Relaxed crystal structures

RbBrF (I4/mmm), relaxed in r2SCAN+rVV10:
{"group": "I4/mmm", "cell": {"a": 3.986, "c": 19.522}, "sites": [["Rb", "4e", 0, 0, 0.1724], ["Br", "4e", 0, 0, 0.4391], ["F", "4e", 0, 0, 0.3124]]}

RbIClF (Cm), relaxed in r2SCAN+rVV10:
{"group": "Cm", "cell": {"a": 7.538, "b": 4.872, "c": 6.853, "beta": 90.9}, "sites": [["Rb", "2a", 0.99, 0.5, 0.403], ["I", "2a", 0.0065, 0, 0.0004], ["F", "2a", 0.1415, 0, 0.2813], ["Cl", "2a", 0.8416, 0, 0.6797]]}

RbBrClF (Cm), relaxed in r2SCAN+rVV10:
{"group": "Cm", "cell": {"a": 7.72, "b": 4.787, "c": 6.422, "beta": 91.88}, "sites": [["Rb", "2a", 0.99, 0.5, 0.403], ["Br", "2a", 0.0041, 0, 0.0125], ["F", "2a", 0.1472, 0, 0.2923], ["Cl", "2a", 0.8374, 0, 0.7069]]}

RbIClF (P21/m), relaxed in r2SCAN+rVV10:
{"group": "P2_1/m", "cell": {"a": 8.243, "b": 5.03, "c": 5.859, "beta": 86.38}, "sites": [["Rb", "2e", 0.2986, 0.75, 0.4692], ["I", "2e", 0.2751, 0.25, 0.0146], ["F", "2e", 0.4252, 0.25, 0.3034], ["Cl", "2e", 0.0886, 0.25, 0.6929]]}

RbBrClF (P21/m), relaxed in r2SCAN+rVV10:
{"group": "P2_1/m", "cell": {"a": 8.324, "b": 5.133, "c": 4.841, "beta": 76.4}, "sites": [["Rb", "2e", 0.3257, 0.75, 0.4232], ["Br", "2e", 0.2683, 0.25, -0.0243], ["F", "2e", 0.4514, 0.25, 0.2095], ["Cl", "2e", 0.0687, 0.25, 0.7206]]}

RbSO2F (P21/m), relaxed in r2SCAN+rVV10:
{"group": "P2_1/m", "cell": {"a": 4.74, "b": 5.827, "c": 7.235, "beta": 113.32}, "sites": [["Rb", "2e", 0.3785, 0.25, 0.7151], ["S", "2e", 0.0697, 0.25, 0.1732], ["F", "2e", 0.4135, 0.25, 0.1275], ["O", "4f", 0.1262, 0.0416, 0.2971]]}

RbIF2 (R-3m), relaxed in r2SCAN+rVV10:
{"group": "R-3m", "cell": {"a": 5.739, "c": 9.856}, "sites": [["Rb", "3a", 0, 0, 0], ["I", "3b", 0, 0, 0.5], ["F", "6c", 0, 0, 0.2878]]}

Rb2I2ClF3 (Pm), relaxed in r2SCAN+rVV10:
{"group": "Pm", "cell": {"a": 8.215, "b": 4.827, "c": 5.903, "beta": 89.56}, "sites": [["Rb", "1b", 0.28, 0.5, 0.44], ["Rb", "1a", 0.7051, 0, 0.4493], ["I", "1a", 0.2495, 0, -0.0254], ["I", "1b", 0.7075, 0.5, -0.0426], ["Cl", "1a", 0.0648, 0, 0.6392], ["F", "1a", 0.4001, 0, 0.2699], ["F", "1b", 0.5744, 0.5, 0.6485], ["F", "1b", 0.8393, 0.5, 0.2577]]}

RbIF2 (C2/m), relaxed in LDA:
{"group": "C2/m", "cell": {"a": 6.966, "b": 4.626, "c": 5.818, "beta": 89.72}, "sites": [["Rb", "2d", 0, 0.5, 0.5], ["I", "2a", 0, 0, 0], ["F", "4i", 0.1498, 0, 0.3106]]}

RbIF2 (Pa-3), relaxed in r2SCAN+rVV10:
{"group": "Pa-3", "cell": {"a": 7.34}, "sites": [["Rb", "4b", 0.5, 0.5, 0.5], ["I", "4a", 0, 0, 0], ["F", "8c", 0.1648, 0.1648, 0.1648]]}

RbIF2 (Pnnm), relaxed in r2SCAN+rVV10:
{"group": "Pnnm", "cell": {"a": 5.738, "b": 7.506, "c": 4.692}, "sites": [["Rb", "2a", 0, 0, 0], ["I", "2c", 0, 0.5, 0], ["F", "4g", 0.2961, 0.336, 0]]}
